Relaxed structures: R-3m Ba2NF(10-14) on Pm-3m TlCl(110)

2 cells of Ba2NF(10-14) on 3 of TlCl(110), with [1-210] along [001]; the film is strained by +0.5% and −4.5% in the plane and +1.4% along its normal. The learned potential PET-MAD placed the film on the substrate, for up to three pairs of terminations. DFT then relaxed up to 6 Å on each side of the interface, with the rest of the substrate held and the rest of the film rigid, and the same atoms of each slab alone.

The interface (32 Ba, 21 Cl, 16 F, 16 N and 21 Tl atoms), relaxed in r2SCAN+rVV10:
106
Lattice="3.7962 0 0 0 16.1059 0 0 0 53.76" pbc="T T F"
Tl 3.785 5.367 7.097
Tl 3.785 10.735 7.097
Tl 3.785 16.104 7.097
Cl 1.888 2.689 7.166
Cl 1.888 8.058 7.166
Cl 1.888 13.427 7.166
Cl 1.896 0 9.725
Cl 1.896 5.369 9.725
Cl 1.896 10.738 9.725
Tl 0.003 2.684 9.78
Tl 0.003 8.053 9.78
Tl 0.003 13.421 9.78
Tl 0 0 12.531
Cl 1.898 2.684 12.531
Tl 0 5.369 12.531
Cl 1.898 8.053 12.531
Tl 0 10.737 12.531
Cl 1.898 13.422 12.531
Cl 1.898 0 15.216
Tl 0 2.684 15.216
Cl 1.898 5.369 15.216
Tl 0 8.053 15.216
Cl 1.898 10.737 15.216
Tl 0 13.422 15.216
Tl 0 0 17.9
Cl 1.898 2.684 17.9
Tl 0 5.369 17.9
Cl 1.898 8.053 17.9
Tl 0 10.737 17.9
Cl 1.898 13.422 17.9
Tl 0.001 8.07 20.521
Cl 1.896 16.069 20.459
Cl 1.896 5.363 20.588
Cl 1.896 10.711 20.7
Tl 3.794 13.647 20.719
Tl 3.794 2.331 20.836
Tl 3.793 5.387 22.933
Tl 3.792 10.692 23.128
Cl 1.895 8.05 23.342
Cl 1.895 13.229 23.394
Cl 1.895 3 23.491
Tl 3.793 0 23.833
Ba 1.893 6.221 26.1
N 3.792 15.955 26.14
Ba 1.894 14.042 26.332
Ba 1.894 1.901 26.436
Ba 1.892 9.707 26.472
F 3.793 11.999 26.621
F 3.793 4.018 26.659
N 3.792 7.837 26.78
F 1.893 14.037 29.074
N 1.893 1.836 29.176
Ba 3.792 0.033 29.273
Ba 3.791 3.817 29.305
F 1.893 5.816 29.33
Ba 3.79 7.997 29.306
N 1.893 9.966 29.271
Ba 3.791 11.762 29.314
Ba 1.894 2.059 32.151
N 3.792 3.895 32.181
Ba 1.891 5.717 32.172
F 3.791 7.915 32.171
Ba 1.894 10.112 32.151
N 3.792 11.947 32.181
Ba 1.891 13.77 32.172
F 3.791 15.968 32.171
F 1.893 1.844 35.032
Ba 3.792 4.042 35.012
N 1.894 5.877 35.042
Ba 3.79 7.699 35.032
F 1.893 9.897 35.032
Ba 3.792 12.095 35.012
N 1.894 13.93 35.042
Ba 3.79 15.752 35.032
Ba 1.891 1.629 37.893
F 3.791 3.827 37.893
Ba 1.894 6.024 37.873
N 3.792 7.859 37.903
Ba 1.891 9.682 37.893
F 3.791 11.88 37.893
Ba 1.894 14.077 37.873
N 3.792 15.912 37.903
Ba 3.792 8.006 40.734
Ba 3.792 16.059 40.734
N 1.894 1.789 40.764
Ba 3.79 3.611 40.754
F 1.893 5.809 40.754
N 1.894 9.841 40.764
Ba 3.79 11.664 40.754
F 1.893 13.862 40.754
Ba 1.89 1.856 43.588
Ba 1.89 9.909 43.588
N 3.791 3.696 43.706
Ba 1.888 5.606 43.652
N 3.791 11.749 43.706
Ba 1.888 13.659 43.652
F 3.791 7.769 43.768
F 3.791 15.822 43.768
N 1.892 5.768 46.228
N 1.892 13.821 46.228
F 1.894 1.614 46.399
Ba 3.791 3.842 46.382
F 1.894 9.667 46.399
Ba 3.791 11.895 46.382
Ba 3.783 7.482 46.61
Ba 3.783 15.535 46.61

The strained slab of R-3m Ba2NF(10-14) alone (32 Ba, 16 F and 16 N atoms), relaxed in r2SCAN+rVV10:
64
Lattice="3.7962 0 0 0 16.1059 0 0 0 33.6" pbc="T T F"
Ba 1.886 6.056 6.687
Ba 1.887 14.108 6.687
Ba 1.887 1.655 6.878
F 3.785 3.88 6.917
Ba 1.887 9.709 6.879
F 3.784 11.933 6.918
N 3.785 7.773 7.072
N 3.785 15.826 7.072
N 1.887 1.839 9.536
F 1.887 5.809 9.466
N 1.887 9.891 9.538
F 1.887 13.862 9.467
Ba 3.785 7.953 9.639
Ba 3.785 16.007 9.639
Ba 3.784 3.683 9.653
Ba 3.784 11.736 9.654
Ba 1.886 1.945 12.494
N 3.785 3.78 12.525
Ba 1.884 5.603 12.515
F 3.784 7.801 12.515
Ba 1.886 9.998 12.494
N 3.785 11.833 12.525
Ba 1.884 13.656 12.515
F 3.784 15.854 12.515
F 1.885 1.73 15.376
Ba 3.785 3.928 15.355
N 1.886 5.763 15.386
Ba 3.782 7.585 15.376
F 1.885 9.783 15.376
Ba 3.785 11.98 15.355
N 1.886 13.816 15.386
Ba 3.782 15.638 15.376
Ba 1.884 1.515 18.237
F 3.784 3.713 18.237
Ba 1.886 5.91 18.216
N 3.785 7.745 18.247
Ba 1.884 9.568 18.237
F 3.784 11.766 18.237
Ba 1.886 13.963 18.216
N 3.785 15.798 18.247
N 1.886 1.675 21.108
Ba 3.782 3.497 21.098
F 1.885 5.695 21.098
Ba 3.785 7.892 21.077
N 1.886 9.727 21.108
Ba 3.782 11.55 21.098
F 1.885 13.748 21.098
Ba 3.785 15.945 21.077
Ba 1.882 1.742 23.932
Ba 1.882 9.795 23.932
Ba 1.881 5.492 23.996
Ba 1.881 13.545 23.996
N 3.784 3.582 24.05
F 3.784 7.655 24.112
N 3.784 11.635 24.05
F 3.784 15.708 24.112
N 1.885 5.654 26.572
N 1.885 13.707 26.572
F 1.886 1.5 26.743
Ba 3.784 3.728 26.726
F 1.886 9.553 26.743
Ba 3.784 11.78 26.726
Ba 3.776 7.368 26.953
Ba 3.776 15.421 26.953
